Relaxed surfaces of TeWO6 (R-3)

Miller indices refer to the conventional cell with roughly a = 5.0 Å, c = 13.2 Å. A slab's termination, or an adsorbate's site, needn't be the most stable one. Unless it was free, the lattice is the bulk crystal's, which may come from another functional.

A (01-12) slab (18 O, 3 Te and 3 W atoms), relaxed in r2SCAN+rVV10:
24
Lattice="5.0305 0 0 0 5.2467 0 0 0 25.6217" pbc="T T F"
O 3.079 2.979 7.399
O 0.893 1.906 8.636
O 1.34 4.575 8.582
W 2.454 3.025 8.975
Te 5.025 0.411 9.343
O 3.455 1.429 9.538
O 3.94 4.154 9.586
O 0.7 0.525 11.022
O 1.989 3.129 10.995
O 4.078 2.202 12.403
O 3.509 4.862 12.39
W 0 0.635 12.811
Te 2.515 3.258 12.811
O 1.522 1.655 13.232
O 0.953 4.315 13.219
O 4.331 0.745 14.6
O 3.041 3.388 14.626
O 1.091 2.363 16.036
O 1.575 5.088 16.084
Te 0.005 0.86 16.278
W 2.576 3.492 16.646
O 3.69 1.942 17.039
O 4.138 4.611 16.986
O 1.952 3.538 18.223

A (10-11) slab (36 O, 6 Te and 6 W atoms), relaxed in r2SCAN+rVV10:
48
Lattice="5.2467 0 0 -0.4234 8.8296 0 0 0 27.1427" pbc="T T F"
Te 0.013 0.097 7.717
O 5.012 3.263 7.74
O 3.237 7.988 7.897
O 3.698 2.784 8.233
O 0.671 7.521 8.3
O 2.354 5.562 8.936
O 0.102 1.051 9.281
W 2.238 7.183 9.429
W 5.056 3.025 9.614
O 2.607 0.402 10.005
O 4.95 4.833 9.994
O 1.467 2.83 10.42
O 3.817 7.218 10.49
O 3.98 2.519 10.997
O 1.145 6.917 10.955
Te 2.402 1.484 11.471
Te 4.832 6.003 11.528
O 0.781 0.696 12.065
O 3.253 5.096 12.085
O 0.631 4.767 12.52
O 3.44 0.341 12.584
O 2.282 2.737 12.946
O 4.717 7.131 13.03
W 5.035 0.116 13.571
W 2.2 4.53 13.571
O 4.929 1.93 14.113
O 2.118 6.324 14.196
O 3.768 4.294 14.623
O 0.96 8.72 14.559
O 1.147 3.965 15.058
O 3.619 8.365 15.078
Te 4.815 3.058 15.614
Te 1.997 7.576 15.671
O 0.42 6.542 16.145
O 3.255 2.144 16.187
O 0.582 1.843 16.652
O 2.933 6.231 16.722
O 4.696 4.228 17.149
O 1.793 8.659 17.137
W 4.591 6.036 17.528
W 2.162 1.878 17.714
O 4.298 8.01 17.861
O 2.046 3.499 18.207
O 3.728 1.539 18.842
O 0.702 6.277 18.91
O 1.163 1.073 19.246
Te 4.81 0.135 19.426
O 4.635 5.798 19.403

A (11-20) slab (30 O, 5 Te and 5 W atoms), relaxed in r2SCAN+rVV10:
40
Lattice="5.2467 0 0 0.4234 7.2564 0 0 0 26.7674" pbc="T T F"
O 0.355 3.108 6.919
O 4.38 0.554 7.015
O 0.427 5.461 7.977
Te 5.24 0.066 8.488
W 5.39 3.661 8.501
O 3.657 3.945 9.139
O 0.207 1.852 9.224
O 2.139 6.941 9.239
O 1.275 4.066 9.98
O 4.657 6.821 10.002
O 2.765 1.804 10.368
W 2.621 0.006 10.894
Te 2.843 3.626 10.88
O 2.964 5.442 11.423
O 1.026 0.383 11.825
O 4.464 3.26 11.794
O 1.811 3.233 12.444
O 3.642 0.4 12.454
O 0.319 5.44 12.845
Te 0 0 13.384
W 0.212 3.628 13.384
O 5.351 1.816 13.922
O 3.859 4.023 14.323
O 2.028 6.857 14.313
O 4.644 6.874 14.942
O 1.206 3.996 14.974
O 2.706 1.814 15.344
Te 2.827 3.63 15.888
W 3.049 7.25 15.873
O 2.905 5.452 16.399
O 1.013 0.435 16.766
O 4.395 3.19 16.788
O 3.531 0.315 17.529
O 5.463 5.405 17.544
O 2.013 3.311 17.628
W 0.28 3.595 18.267
Te 0.431 7.19 18.28
O 5.244 1.795 18.791
O 5.315 4.148 19.848
O 1.291 6.703 19.752

A (10-11) slab (60 O, 10 Te and 10 W atoms), relaxed in r2SCAN+rVV10 with the first 30 atoms held:
80
Lattice="5.2467 0 0 -0.4234 8.8296 0 0 0 35.4111" pbc="T T F"
O 4.934 1.92 14.151
O 2.099 6.334 14.151
O 3.772 4.3 14.608
O 0.937 8.715 14.608
O 1.156 3.98 15.057
O 3.568 8.395 15.057
Te 4.823 3.097 15.638
Te 1.988 7.512 15.638
O 3.243 2.215 16.219
O 0.408 6.629 16.219
O 0.627 1.895 16.669
O 3.039 6.309 16.669
O 4.712 4.275 17.126
O 1.877 8.69 17.126
W 2.2 1.664 17.706
W 4.612 6.079 17.706
O 2.099 3.468 18.285
O 4.511 7.883 18.285
O 3.772 1.434 18.742
O 0.937 5.849 18.742
O 1.156 1.114 19.192
O 3.568 5.529 19.192
Te 4.823 0.231 19.773
Te 1.988 4.646 19.773
O 0.408 3.763 20.354
O 2.82 8.178 20.354
O 3.039 3.443 20.803
O 0.204 7.858 20.803
O 4.712 1.409 21.26
O 1.877 5.824 21.26
Te 0.014 0.089 7.72
O 5.014 3.263 7.738
O 3.239 7.978 7.898
O 3.698 2.79 8.231
O 0.672 7.514 8.305
O 2.354 5.554 8.942
O 0.095 1.049 9.282
W 2.24 7.176 9.432
W 5.054 3.028 9.613
O 2.601 0.398 9.996
O 4.954 4.833 9.996
O 1.465 2.826 10.422
O 3.82 7.217 10.493
O 3.975 2.52 10.994
O 1.148 6.917 10.961
Te 2.402 1.478 11.463
Te 4.835 6.004 11.536
O 0.787 0.698 12.08
O 3.254 5.095 12.079
O 0.631 4.756 12.514
O 3.447 0.346 12.574
O 2.284 2.731 12.943
O 4.719 7.134 13.039
W 5.031 0.122 13.583
W 2.205 4.513 13.563
W 4.615 3.206 21.829
W 1.771 7.645 21.848
O 4.504 5.024 22.372
O 2.115 0.597 22.468
O 0.953 2.983 22.837
O 3.346 7.402 22.898
O 3.613 2.631 23.331
O 0.723 7.064 23.332
Te 1.997 1.851 23.948
Te 4.388 6.154 23.875
O 0.425 0.809 24.417
O 2.829 5.242 24.45
O 0.156 4.942 24.918
O 2.935 0.503 24.989
O 1.798 2.931 25.415
O 4.269 7.325 25.415
W 4.593 0.301 25.798
W 1.736 4.982 25.979
O 4.305 2.28 26.129
O 1.622 6.604 26.469
O 3.304 4.644 27.106
O 0.702 0.538 27.18
O 0.738 4.18 27.513
O 4.633 0.066 27.673
Te 4.386 3.24 27.691
